Relaxed structures from a DFT study of interstitial H at the coincidence interface of RhAl(110) with O-terminated α-quartz SiO2(0001)

They can include metastable forms and reference structures, such as a clean host or a free molecule. Learned potentials proposed many of the starting structures, and made any amorphous part.

A periodic cell (Al61HO72Rh61Si30), relaxed in r2SCAN with the first 38 atoms held:
225
Lattice="0 8.4245 0 -14.8926 0 0 0.5693 0.2004 23.4122" pbc="T T T"
Al -10.177 3.389 0.026
Al -4.3 7.672 0.021
Rh -2.67 1.131 0.125
Al -13.15 7.569 0.123
Rh -14.691 1.071 0.217
Rh -8.863 1.084 0.192
Rh -11.723 1.167 0.22
Rh -5.828 1.233 0.186
Rh -11.788 5.259 0.218
Rh -14.634 5.407 0.199
Rh -8.808 5.444 0.193
Rh -5.75 5.397 0.224
Rh -2.781 5.425 0.198
Si -7.641 7.001 20.704
Si -2.621 7.114 20.727
Si -10.2 2.523 20.787
Si -0.187 2.791 20.788
Si -5.125 2.963 20.756
Si -12.622 6.789 20.821
O -1.437 8.027 21.31
O -3.936 3.695 21.536
O -11.61 2.44 21.59
O -14.025 6.661 21.62
O -8.972 6.839 21.62
O -6.437 7.47 21.654
O -1.427 2.673 21.831
O -6.325 2.757 21.832
O -9.073 2.814 21.922
O -14.063 3.468 21.922
O -3.625 6.866 21.979
O -11.574 7.216 22.04
Al -0.347 7.653 22.608
Al -12.498 3.417 22.828
Al -9.851 7.687 22.899
Al -3.614 3.521 23.243
Al -6.742 3.625 23.315
Al -0.682 3.595 23.274
Al -6.664 7.776 23.361
Al -1.284 1.238 2.144
Al -7.277 1.259 2.136
Al -4.253 1.267 2.082
Rh -2.766 3.339 2.111
Rh -14.688 3.364 2.131
Al -7.253 5.483 2.13
Al -1.293 5.47 2.117
Al -10.226 1.249 2.177
Al -13.202 1.259 2.172
Rh -11.705 3.346 2.189
Rh -8.718 3.375 2.16
Rh -5.756 3.37 2.155
Al -13.198 5.449 2.196
Al -10.231 5.477 2.17
Al -4.261 5.467 2.152
Rh -14.7 7.54 2.193
Rh -11.682 7.566 2.188
Rh -8.731 7.58 2.187
Rh -5.755 7.596 2.16
Rh -2.786 7.595 2.163
Rh -2.777 1.273 4.248
Al -13.198 3.359 4.223
Al -10.224 3.37 4.228
Al -7.23 3.374 4.224
Al -4.264 3.363 4.193
Al -1.278 3.361 4.184
Rh -2.774 5.461 4.241
Al -13.196 7.572 4.217
Al -7.253 7.586 4.219
Al -4.254 7.586 4.206
Al -1.295 7.569 4.223
Rh -14.686 1.253 4.258
Rh -11.705 1.259 4.295
Rh -8.73 1.283 4.28
Rh -5.752 1.267 4.252
Rh -14.691 5.467 4.277
Rh -11.705 5.478 4.292
Rh -8.725 5.476 4.279
Rh -5.754 5.488 4.263
Al -10.202 7.579 4.256
Rh -14.685 3.365 6.316
Rh -11.703 3.373 6.349
Rh -8.727 3.385 6.341
Rh -5.752 3.38 6.334
Rh -2.777 3.364 6.297
Rh -14.677 7.577 6.325
Rh -5.76 7.588 6.328
Rh -2.781 7.576 6.307
Al -13.193 1.259 6.381
Al -10.209 1.271 6.401
Al -7.231 1.268 6.381
Al -4.273 1.263 6.36
Al -1.285 1.252 6.353
Al -13.193 5.473 6.393
Al -10.216 5.478 6.397
Al -7.236 5.487 6.389
Al -4.261 5.475 6.363
Al -1.294 5.472 6.365
Rh -11.709 7.584 6.363
Rh -8.721 7.594 6.351
Rh -14.664 1.245 8.428
Rh -2.77 1.227 8.385
Rh -8.717 1.268 8.45
Rh -5.747 1.257 8.449
Al -1.289 3.34 8.377
Al -13.213 3.369 8.443
Al -7.243 3.376 8.43
Al -4.266 3.365 8.422
Rh -8.716 5.503 8.44
Rh -2.784 5.473 8.389
Rh 0.203 5.478 8.421
Al -10.231 7.585 8.445
Al -4.315 7.574 8.431
Al -1.24 7.587 8.425
Rh -11.695 1.294 8.46
Al -10.195 3.381 8.478
Rh -11.709 5.43 8.488
Rh -5.75 5.493 8.468
Al -13.21 7.574 8.477
Al -7.209 7.603 8.508
Rh 0.115 3.405 10.344
Rh -2.745 7.476 10.348
Rh -5.732 3.301 10.404
Rh -8.684 3.351 10.392
Rh -2.801 3.421 10.361
Rh -8.759 7.536 10.392
Rh -11.739 7.552 10.384
Rh -11.718 3.29 10.475
Rh 0.17 7.442 10.488
Rh -5.693 7.599 10.545
Al -13.322 1.229 10.716
Al -4.086 1.22 10.693
Al -10.192 1.287 10.655
Rh -1.356 1.25 10.679
Al -13.214 5.465 10.734
Al -7.244 5.57 10.661
Al -1.335 5.394 10.824
Al -10.151 5.481 10.768
Al -7.167 1.26 10.905
Al -4.251 5.507 10.869
H -11.492 2.201 11.625
O -9.818 0.295 12.107
O -12.613 4.512 12.144
O -7.091 4.654 12.191
O -13.53 1.484 12.434
O -4.097 1.413 12.543
O -10.355 5.687 12.507
O -7.569 1.456 12.626
Al -4.001 3.246 12.649
Al -1.79 7.448 12.567
O -4.588 5.083 12.679
O -1.462 5.626 12.692
O -5.479 7.603 12.794
O -0.238 7.942 13.103
Si -8.753 0.597 13.314
Si -11.476 4.847 13.291
Si -6.061 4.815 13.408
Si -4.52 0.177 13.527
Si -14.015 0.553 13.636
O -2.565 3.356 13.58
O -10.769 3.538 13.931
O -8.152 7.656 13.938
O -5.455 3.332 13.986
Si -1.645 4.592 13.951
O -3.017 7.811 13.986
O -12.755 8.15 14.246
O -9.552 1.318 14.527
O -0.241 4.016 14.496
O -12.247 5.583 14.502
O -6.775 5.521 14.663
O 0.219 1.404 14.84
O -4.945 0.936 14.9
Si -10.299 2.597 15.149
O -2.33 5.508 15.106
Si -7.715 6.766 15.192
Si -12.655 6.922 15.287
Si -5.365 2.419 15.384
Si -0.19 2.776 15.547
Si -2.793 6.991 15.472
O -11.616 2.21 16.008
O -6.815 2.413 16.026
O -9.065 6.33 15.98
O -14.091 6.746 16.014
O -1.642 2.59 16.221
O -9.268 3.301 16.191
O -4.224 6.964 16.152
O -4.248 3.067 16.346
O -6.792 7.542 16.27
O -11.546 7.203 16.418
O -1.651 7.688 16.36
O -14.013 3.145 16.683
Si -7.924 3.018 17.037
Si -10.093 6.969 17.064
Si -0.273 7.223 17.112
Si -5.454 7.343 17.142
Si -12.53 2.81 17.193
Si -2.866 2.933 17.199
O -7.404 4.41 17.648
O -9.603 8.414 17.584
O -11.936 4.185 17.782
O -5.156 0.319 17.883
O -2.568 4.309 17.992
O 0.26 8.49 17.959
O -0.548 5.982 18.102
O -5.563 6.142 18.203
O -2.992 1.737 18.268
O -8.112 1.983 18.256
O -12.603 1.719 18.379
O -10.197 6.012 18.37
Si -8.86 0.681 18.835
Si -6.465 4.967 18.84
Si -4.049 0.753 18.987
Si -11.109 4.843 18.995
Si -1.431 4.937 18.958
Si -13.621 0.68 19.059
O -5.545 3.782 19.418
O -0.465 3.769 19.54
O -3.3 7.836 19.455
O -7.827 8.068 19.494
O -10.194 3.739 19.716
O -12.716 7.942 19.712
O -9.902 1.146 19.992
O -7.358 5.553 20.039
O -12.139 5.43 20.113
O 0.434 1.424 20.224
O -4.716 1.476 20.247
O -2.098 5.677 20.21

A periodic cell (Al61HO72Rh61Si30), relaxed in r2SCAN with the first 38 atoms held:
225
Lattice="0 8.4245 0 -14.8926 0 0 0.5693 0.2004 23.4122" pbc="T T T"
Al -10.177 3.389 0.026
Al -4.3 7.672 0.021
Rh -2.67 1.131 0.125
Al -13.15 7.569 0.123
Rh -14.691 1.071 0.217
Rh -8.863 1.084 0.192
Rh -11.723 1.167 0.22
Rh -5.828 1.233 0.186
Rh -11.788 5.259 0.218
Rh -14.634 5.407 0.199
Rh -8.808 5.444 0.193
Rh -5.75 5.397 0.224
Rh -2.781 5.425 0.198
Si -7.641 7.001 20.704
Si -2.621 7.114 20.727
Si -10.2 2.523 20.787
Si -0.187 2.791 20.788
Si -5.125 2.963 20.756
Si -12.622 6.789 20.821
O -1.437 8.027 21.31
O -3.936 3.695 21.536
O -11.61 2.44 21.59
O -14.025 6.661 21.62
O -8.972 6.839 21.62
O -6.437 7.47 21.654
O -1.427 2.673 21.831
O -6.325 2.757 21.832
O -9.073 2.814 21.922
O -14.063 3.468 21.922
O -3.625 6.866 21.979
O -11.574 7.216 22.04
Al -0.347 7.653 22.608
Al -12.498 3.417 22.828
Al -9.851 7.687 22.899
Al -3.614 3.521 23.243
Al -6.742 3.625 23.315
Al -0.682 3.595 23.274
Al -6.664 7.776 23.361
Al -1.289 1.238 2.144
Al -7.279 1.259 2.137
Al -4.257 1.267 2.084
Rh -2.772 3.338 2.112
Rh -14.694 3.363 2.13
Al -7.255 5.482 2.13
Al -1.298 5.469 2.117
Al -10.228 1.249 2.176
Al -13.206 1.259 2.171
Rh -11.71 3.345 2.185
Rh -8.72 3.374 2.161
Rh -5.76 3.37 2.159
Al -13.202 5.448 2.194
Al -10.233 5.477 2.168
Al -4.264 5.466 2.154
Rh -14.707 7.54 2.19
Rh -11.686 7.565 2.185
Rh -8.733 7.58 2.186
Rh -5.758 7.596 2.162
Rh -2.792 7.594 2.165
Al -13.206 3.358 4.217
Al -10.229 3.369 4.225
Al -7.236 3.373 4.229
Al -4.271 3.362 4.198
Al -1.286 3.361 4.183
Rh -2.782 5.461 4.243
Al -13.204 7.571 4.212
Al -7.258 7.585 4.22
Al -4.261 7.586 4.21
Al -1.303 7.569 4.224
Rh -14.694 1.251 4.255
Rh -11.711 1.26 4.286
Rh -8.734 1.283 4.283
Rh -5.76 1.267 4.258
Rh -2.785 1.272 4.251
Rh -14.7 5.466 4.272
Rh -11.711 5.476 4.282
Rh -8.729 5.475 4.279
Rh -5.761 5.488 4.269
Al -10.208 7.578 4.25
Rh -14.695 3.363 6.31
Rh -11.713 3.375 6.337
Rh -8.737 3.384 6.349
Rh -5.764 3.378 6.346
Rh -2.787 3.364 6.299
Rh -14.689 7.576 6.323
Rh -11.72 7.584 6.338
Rh -8.728 7.59 6.35
Rh -5.77 7.587 6.337
Rh -2.789 7.575 6.311
Al -13.202 1.257 6.374
Al -10.22 1.268 6.396
Al -7.244 1.267 6.392
Al -4.283 1.261 6.366
Al -1.293 1.251 6.352
Al -13.206 5.474 6.382
Al -10.225 5.477 6.386
Al -7.247 5.485 6.396
Al -4.269 5.474 6.365
Al -1.3 5.471 6.367
Rh -14.678 1.241 8.425
Rh -2.779 1.228 8.385
Rh -11.714 1.277 8.433
Al -1.291 3.343 8.375
Al -13.219 3.371 8.425
Al -7.264 3.371 8.442
Al -4.271 3.364 8.422
Rh -11.717 5.463 8.449
Rh -2.794 5.472 8.389
Rh 0.199 5.479 8.422
Al -10.249 7.588 8.425
Al -4.325 7.574 8.433
Al -1.249 7.585 8.437
Rh -5.762 1.248 8.471
Rh -8.735 1.252 8.459
Al -10.233 3.374 8.468
Rh -8.734 5.507 8.452
Rh -5.764 5.501 8.484
Al -13.216 7.573 8.472
Al -7.23 7.604 8.508
Rh 0.117 3.395 10.34
Rh -11.776 3.277 10.397
Rh -8.745 3.331 10.385
Rh -5.732 3.299 10.404
Rh -2.8 3.418 10.359
Rh -11.726 7.542 10.382
Rh -8.779 7.529 10.446
Rh -2.769 7.47 10.355
Rh 0.18 7.436 10.496
Al -7.278 5.465 10.629
Rh -5.702 7.589 10.613
Al -13.298 1.227 10.712
Al -4.082 1.224 10.7
Rh -1.354 1.244 10.679
Al -10.272 1.306 10.698
Al -13.207 5.44 10.762
Al -10.204 5.447 10.766
Al -1.329 5.39 10.825
Al -7.193 1.312 10.908
Al -4.247 5.49 10.869
H -7.297 7.29 11.309
O -9.85 0.309 12.13
O -12.641 4.484 12.184
O -7.087 4.636 12.2
O -13.381 1.479 12.438
O -10.365 5.645 12.509
O -4.072 1.422 12.551
O -7.584 1.453 12.633
Al -1.758 7.464 12.561
Al -3.981 3.252 12.655
O -4.585 5.077 12.677
O -1.431 5.642 12.699
O -5.42 7.601 12.843
O -0.183 7.982 13.02
Si -8.761 0.591 13.325
Si -11.484 4.806 13.303
Si -6.055 4.805 13.411
Si -4.467 0.192 13.553
Si -13.947 0.557 13.611
O -2.547 3.373 13.585
O -10.766 3.49 13.921
O -8.146 7.642 13.923
O -5.439 3.33 13.994
Si -1.619 4.602 13.955
O -2.959 7.835 14.001
O -12.733 8.111 14.249
O -0.22 4.013 14.499
O -12.211 5.546 14.543
O -9.538 1.289 14.562
O -6.768 5.515 14.664
O 0.253 1.403 14.803
O -4.895 0.951 14.923
O -2.296 5.519 15.113
Si -10.288 2.58 15.158
Si -7.704 6.766 15.187
Si -12.638 6.893 15.301
Si -5.34 2.429 15.398
Si -0.17 2.76 15.534
Si -2.763 6.998 15.483
O -11.597 2.2 16.031
O -6.791 2.411 16.039
O -9.052 6.338 15.984
O -14.083 6.728 16.016
O -4.203 6.967 16.146
O -1.622 2.563 16.209
O -9.249 3.303 16.18
O -6.772 7.549 16.252
O -4.224 3.088 16.352
O -11.54 7.197 16.438
O -1.63 7.692 16.382
O -14.001 3.125 16.681
Si -7.911 3.02 17.037
Si -10.081 6.97 17.071
Si -0.247 7.227 17.122
Si -5.438 7.348 17.131
Si -12.517 2.813 17.203
Si -2.837 2.934 17.194
O -7.395 4.414 17.645
O -9.594 8.417 17.587
O -11.93 4.2 17.774
O -5.139 0.324 17.872
O 0.299 8.506 17.942
O -2.524 4.316 17.969
O -0.516 6.003 18.134
O -5.556 6.148 18.194
O -2.978 1.748 18.273
O -8.108 1.989 18.258
O -12.586 1.743 18.408
O -10.179 6.012 18.377
Si -8.854 0.686 18.838
Si -6.457 4.973 18.836
Si -4.039 0.759 18.983
Si -11.102 4.847 18.995
Si -1.412 4.946 18.961
Si -13.605 0.691 19.065
O -5.539 3.789 19.419
O -0.452 3.775 19.544
O -3.295 7.841 19.455
O -7.822 8.073 19.497
O -10.196 3.737 19.715
O -12.709 7.948 19.718
O -9.898 1.146 19.993
O -7.354 5.557 20.034
O -12.137 5.434 20.109
O 0.428 1.422 20.223
O -4.716 1.478 20.241
O -2.104 5.675 20.206

A periodic cell (Al61HO72Rh61Si30), relaxed in r2SCAN with the first 38 atoms held:
225
Lattice="0 8.4245 0 -14.8926 0 0 0.5693 0.2004 23.4122" pbc="T T T"
Al -10.177 3.389 0.026
Al -4.3 7.672 0.021
Rh -2.67 1.131 0.125
Al -13.15 7.569 0.123
Rh -14.691 1.071 0.217
Rh -8.863 1.084 0.192
Rh -11.723 1.167 0.22
Rh -5.828 1.233 0.186
Rh -11.788 5.259 0.218
Rh -14.634 5.407 0.199
Rh -8.808 5.444 0.193
Rh -5.75 5.397 0.224
Rh -2.781 5.425 0.198
Si -7.641 7.001 20.704
Si -2.621 7.114 20.727
Si -10.2 2.523 20.787
Si -0.187 2.791 20.788
Si -5.125 2.963 20.756
Si -12.622 6.789 20.821
O -1.437 8.027 21.31
O -3.936 3.695 21.536
O -11.61 2.44 21.59
O -14.025 6.661 21.62
O -8.972 6.839 21.62
O -6.437 7.47 21.654
O -1.427 2.673 21.831
O -6.325 2.757 21.832
O -9.073 2.814 21.922
O -14.063 3.468 21.922
O -3.625 6.866 21.979
O -11.574 7.216 22.04
Al -0.347 7.653 22.608
Al -12.498 3.417 22.828
Al -9.851 7.687 22.899
Al -3.614 3.521 23.243
Al -6.742 3.625 23.315
Al -0.682 3.595 23.274
Al -6.664 7.776 23.361
Al -1.288 1.245 2.145
Al -7.276 1.265 2.137
Al -4.256 1.274 2.084
Rh -2.77 3.344 2.113
Rh -14.692 3.37 2.13
Al -7.253 5.489 2.13
Al -1.297 5.476 2.118
Al -13.204 1.265 2.17
Al -10.226 1.254 2.175
Rh -11.707 3.35 2.185
Rh -8.718 3.379 2.159
Rh -5.757 3.376 2.158
Al -13.2 5.455 2.195
Al -10.231 5.483 2.168
Al -4.262 5.474 2.155
Rh -14.705 7.545 2.19
Rh -11.683 7.57 2.184
Rh -8.729 7.586 2.187
Rh -5.756 7.602 2.163
Rh -2.79 7.602 2.167
Al -13.201 3.368 4.217
Al -10.225 3.378 4.223
Al -7.233 3.383 4.227
Al -4.268 3.373 4.198
Al -1.283 3.372 4.184
Rh -2.779 5.472 4.246
Al -13.199 7.58 4.211
Al -7.253 7.595 4.223
Al -4.259 7.596 4.212
Al -1.3 7.579 4.224
Rh -14.69 1.262 4.252
Rh -11.706 1.269 4.285
Rh -8.732 1.291 4.28
Rh -5.755 1.277 4.257
Rh -2.782 1.285 4.255
Rh -14.697 5.476 4.273
Rh -11.706 5.485 4.282
Rh -8.726 5.484 4.278
Rh -5.757 5.498 4.268
Al -10.203 7.587 4.251
Al -1.29 1.267 6.35
Rh -14.69 3.375 6.306
Rh -11.705 3.388 6.335
Rh -8.734 3.395 6.343
Rh -5.759 3.391 6.338
Rh -2.784 3.388 6.309
Rh -14.683 7.592 6.318
Rh -11.711 7.595 6.339
Rh -5.763 7.603 6.339
Rh -2.786 7.591 6.312
Al -13.191 1.269 6.369
Al -10.214 1.28 6.398
Al -7.242 1.28 6.387
Al -4.277 1.277 6.369
Al -13.198 5.488 6.381
Al -10.216 5.49 6.391
Al -7.243 5.499 6.394
Al -4.268 5.492 6.371
Al -1.295 5.489 6.37
Rh -8.723 7.605 6.351
Rh -2.779 1.241 8.389
Rh -14.668 1.258 8.408
Rh -11.703 1.29 8.434
Al -13.201 3.386 8.411
Al -7.263 3.39 8.436
Al -4.28 3.387 8.427
Al -1.295 3.356 8.372
Rh -14.685 5.497 8.411
Rh -8.727 5.516 8.446
Rh -2.788 5.509 8.409
Al -10.24 7.602 8.44
Al -1.245 7.608 8.434
Rh -8.727 1.277 8.455
Rh -5.76 1.274 8.456
Al -10.221 3.389 8.48
Rh -11.708 5.478 8.454
Rh -5.76 5.508 8.468
Al -13.207 7.588 8.466
Al -7.223 7.615 8.519
Al -4.313 7.592 8.454
Rh 0.137 3.423 10.31
Rh -11.779 3.285 10.401
Rh -5.763 3.324 10.411
Rh -8.723 3.351 10.394
Rh -2.813 3.437 10.356
Rh -8.787 7.546 10.403
Rh -2.731 7.483 10.4
Rh -11.744 7.562 10.39
Rh 0.183 7.449 10.479
Rh -5.706 7.597 10.55
Al -13.307 1.241 10.736
Al -10.259 1.325 10.7
Al -4.17 1.267 10.651
Rh -1.271 1.313 10.68
Al -7.271 5.575 10.666
Al -1.317 5.388 10.801
Al -13.192 5.462 10.77
Al -10.192 5.472 10.769
Al -7.2 1.27 10.905
Al -4.264 5.507 10.877
H -2.407 0.272 11.557
O -9.841 0.316 12.124
O -12.634 4.488 12.186
O -7.076 4.647 12.188
O -4.126 1.404 12.518
O -13.442 1.453 12.464
O -10.363 5.656 12.513
O -7.572 1.442 12.634
Al -4.002 3.235 12.643
Al -1.731 7.342 12.648
O -4.576 5.078 12.69
O -1.417 5.555 12.696
O -5.469 7.583 12.803
O -0.196 7.918 13.117
Si -8.755 0.584 13.322
Si -11.474 4.805 13.304
Si -6.053 4.808 13.412
Si -4.508 0.166 13.52
Si -13.958 0.518 13.649
O -2.575 3.316 13.596
O -10.749 3.486 13.91
O -8.155 7.629 13.922
O -5.451 3.323 13.988
Si -1.632 4.534 13.963
O -2.998 7.781 13.99
O -12.712 8.093 14.254
O -0.23 3.958 14.502
O -9.531 1.284 14.561
O -12.202 5.527 14.556
O -6.774 5.507 14.666
O -4.91 0.93 14.898
O 0.272 1.361 14.862
O -2.303 5.488 15.098
Si -10.282 2.577 15.152
Si -7.71 6.758 15.187
Si -12.63 6.877 15.31
Si -5.343 2.41 15.384
Si -2.783 6.964 15.482
Si -0.164 2.728 15.561
O -11.597 2.207 16.021
O -6.789 2.399 16.038
O -9.055 6.33 15.989
O -14.081 6.718 16.018
O -1.62 2.541 16.229
O -9.245 3.298 16.179
O -4.214 6.935 16.156
O -4.222 3.061 16.34
O -6.777 7.543 16.252
O -1.64 7.665 16.366
O -11.542 7.184 16.453
O -13.999 3.13 16.698
Si -7.907 3.013 17.034
Si -10.079 6.965 17.078
Si -0.253 7.217 17.115
Si -5.446 7.341 17.136
Si -12.51 2.81 17.203
Si -2.843 2.922 17.198
O -7.392 4.409 17.643
O -9.594 8.415 17.587
O -11.922 4.193 17.781
O -5.138 0.32 17.866
O 0.285 8.498 17.94
O -2.534 4.311 17.965
O -0.524 5.995 18.127
O -5.567 6.152 18.209
O -2.985 1.747 18.287
O -8.106 1.986 18.259
O -12.583 1.727 18.397
O -10.173 6.011 18.387
Si -8.854 0.684 18.838
Si -6.464 4.969 18.841
Si -4.047 0.755 18.986
Si -11.099 4.847 19
Si -1.42 4.942 18.958
Si -13.611 0.685 19.057
O -5.54 3.788 19.42
O -0.46 3.773 19.543
O -3.301 7.838 19.457
O -7.821 8.072 19.496
O -10.19 3.738 19.719
O -12.716 7.943 19.713
O -9.898 1.146 19.993
O -7.361 5.553 20.038
O -12.135 5.432 20.112
O 0.43 1.424 20.216
O -4.727 1.474 20.242
O -2.108 5.675 20.203

A slab (Al61O72Rh61Si30, net moment 2.1 μB), relaxed in r2SCAN with the first 38 atoms held:
224
Lattice="0 8.4245 0 -14.8926 0 0 0 0 36.87" pbc="T T F"
Si -5.125 2.963 15.341
Si -7.641 7.001 15.289
Si -2.621 7.114 15.312
Si -10.2 2.523 15.372
Si -0.187 2.791 15.373
Si -12.622 6.789 15.406
O -1.437 8.027 15.895
O -3.936 3.695 16.121
O -11.61 2.44 16.175
O -14.025 6.661 16.205
O -8.972 6.839 16.205
O -6.437 7.47 16.239
O -1.427 2.673 16.416
O -6.325 2.757 16.416
O -9.073 2.814 16.507
O -14.063 3.468 16.507
O -3.625 6.866 16.564
O -11.574 7.216 16.624
Al -0.347 7.653 17.193
Al -12.498 3.417 17.413
Al -9.851 7.687 17.483
Al -3.614 3.521 17.828
Al -6.742 3.625 17.899
Al -0.682 3.595 17.859
Al -6.664 7.776 17.946
Al -9.608 3.59 18.023
Al -3.731 7.873 18.018
Rh -2.101 1.332 18.122
Al -12.581 7.77 18.12
Rh -14.122 1.272 18.214
Rh -8.294 1.284 18.189
Rh -11.154 1.368 18.217
Rh -5.258 1.433 18.183
Rh -11.219 5.459 18.215
Rh -14.065 5.607 18.196
Rh -8.239 5.644 18.19
Rh -5.18 5.597 18.221
Rh -2.212 5.625 18.195
O -2.697 1.073 6.508
O -13.012 4.64 6.486
O -11.648 4.571 6.514
O -6.119 5.243 6.562
O -13.929 0.965 6.736
O -4.053 1.092 6.678
O -8.344 1.604 6.657
O -1.816 4.678 6.801
O -5.16 6.241 7.386
O -7.437 2.307 7.787
Si -12.137 4.247 8.125
Si -8.459 1.108 8.197
Si -3.385 1.305 8.245
Si -6.048 5.132 8.175
Si -13.524 1.272 8.273
O -12.835 2.767 8.274
O -2.744 2.817 8.414
Si -2 4.286 8.367
O -7.972 8.081 8.628
O -12.64 5.627 8.846
O -2.723 8.341 8.806
O -12.718 8.358 8.787
O -5.321 3.945 8.933
O -10.709 3.972 8.89
O -9.749 1.474 9.076
O -7.261 5.616 9.105
O -2.625 5.623 9.077
O -4.717 1.412 9.213
O -0.619 4.007 9.192
O -14.768 1.43 9.322
Si -12.797 7.001 9.697
Si -7.819 6.96 9.787
Si -2.85 7.065 9.806
Si -10.312 2.769 9.875
Si -5.256 2.716 9.976
Si -0.333 2.737 10.149
O -14.221 6.912 10.447
O -9.219 6.579 10.471
O -4.323 6.97 10.482
O -6.721 2.408 10.597
O -11.593 2.262 10.721
O -9.19 3.29 10.901
O -11.7 7.133 10.889
O -6.832 7.528 10.929
O -1.67 2.362 10.968
O -1.811 7.328 11.033
O -14.064 3.163 11.186
O -4.236 3.152 11.156
Si -10.265 7.038 11.601
Si -5.391 7.343 11.631
Si -7.806 2.985 11.651
Si -0.336 7.182 11.66
Si -12.631 2.823 11.813
Si -2.837 2.932 11.918
O -9.788 0.035 12.216
O -7.313 4.389 12.255
O -5.033 0.314 12.376
O -14.765 0.057 12.535
O -12.081 4.189 12.454
O -2.412 4.361 12.537
O -0.329 5.959 12.728
O -5.468 6.162 12.741
O -8.042 1.907 12.833
O -10.29 6.007 12.865
O -12.738 1.703 12.963
O -2.984 1.84 13.091
Si -8.895 0.666 13.404
Si -6.375 5.008 13.41
Si -1.314 4.977 13.536
Si -13.731 0.638 13.63
Si -4.068 0.76 13.596
Si -11.14 4.839 13.575
O -5.475 3.825 14.023
O -0.4 3.78 14.141
O -3.332 7.842 14.079
O -7.884 8.028 14.059
O -10.203 3.735 14.287
O -12.784 7.913 14.273
O -9.893 1.149 14.596
O -7.29 5.574 14.614
O -14.507 1.39 14.843
O -4.83 1.443 14.838
O -12.098 5.426 14.757
O -2.037 5.706 14.775
Al -0.718 1.442 20.142
Al -6.706 1.459 20.132
Al -3.685 1.47 20.08
Rh -2.2 3.541 20.117
Rh -14.126 3.569 20.134
Al -6.683 5.681 20.123
Al -3.691 5.667 20.149
Al -0.728 5.673 20.113
Al -9.66 1.449 20.17
Al -12.638 1.462 20.166
Rh -11.141 3.545 20.185
Rh -8.149 3.575 20.157
Rh -5.185 3.569 20.158
Al -12.631 5.65 20.189
Al -9.666 5.677 20.159
Rh -14.135 7.743 20.19
Rh -11.118 7.768 20.184
Rh -8.162 7.779 20.183
Rh -5.186 7.797 20.161
Rh -2.221 7.8 20.171
Al -12.636 3.562 22.226
Al -9.661 3.568 22.226
Al -6.661 3.572 22.226
Al -3.695 3.566 22.209
Al -0.712 3.566 22.196
Rh -2.207 5.667 22.248
Al -12.633 7.776 22.218
Al -9.638 7.78 22.245
Al -6.685 7.788 22.221
Al -3.688 7.791 22.214
Al -0.728 7.777 22.228
Rh -14.122 1.458 22.255
Rh -11.145 1.46 22.287
Rh -8.165 1.481 22.271
Rh -5.181 1.466 22.255
Rh -2.21 1.481 22.262
Rh -14.129 5.672 22.27
Rh -11.139 5.676 22.277
Rh -8.159 5.672 22.27
Rh -5.187 5.691 22.259
Al -0.717 1.469 24.346
Rh -14.12 3.575 24.333
Rh -8.168 3.575 24.346
Rh -5.186 3.58 24.34
Rh -2.205 3.584 24.34
Al -3.697 5.678 24.346
Rh -14.121 7.787 24.333
Rh -11.138 7.785 24.349
Rh -8.161 7.795 24.35
Rh -5.19 7.79 24.35
Rh -2.213 7.785 24.337
Al -12.64 1.468 24.372
Al -9.659 1.471 24.371
Al -6.667 1.473 24.356
Al -3.691 1.476 24.365
Rh -11.143 3.578 24.355
Al -12.633 5.679 24.354
Al -9.647 5.679 24.363
Al -6.681 5.682 24.355
Al -0.718 5.68 24.355
Rh -14.131 1.454 26.422
Rh -11.145 1.472 26.433
Rh -8.165 1.469 26.421
Rh -5.188 1.503 26.435
Rh -2.184 1.477 26.423
Rh -14.107 5.695 26.4
Rh -11.138 5.679 26.421
Rh -8.166 5.684 26.421
Rh -5.197 5.654 26.42
Rh -2.216 5.675 26.412
Al -3.72 7.795 26.45
Al -12.639 3.573 26.479
Al -9.654 3.575 26.491
Al -6.706 3.577 26.47
Al -3.693 3.573 26.48
Al -0.691 3.564 26.465
Al -12.611 7.792 26.458
Al -9.657 7.788 26.486
Al -6.678 7.79 26.482
Al -0.712 7.802 26.472
Rh -11.15 3.555 28.48
Rh -8.161 3.574 28.487
Rh -14.123 3.668 28.46
Rh -2.216 3.659 28.521
Rh -14.098 7.688 28.474
Rh -2.209 7.698 28.466
Rh -11.148 7.797 28.477
Rh -8.167 7.787 28.478
Rh -5.2 7.801 28.459
Al -3.578 1.4 28.555
Al -12.767 1.474 28.639
Al -9.655 1.467 28.63
Al -6.695 1.46 28.649
Rh -5.2 3.559 28.551
Al -12.594 5.666 28.644
Al -9.665 5.678 28.631
Al -6.686 5.691 28.65
Al -3.739 5.74 28.561
Al -0.702 5.668 28.603
Rh -0.672 1.5 28.839
Al -0.713 8.131 30.34
Al -3.681 3.571 30.367
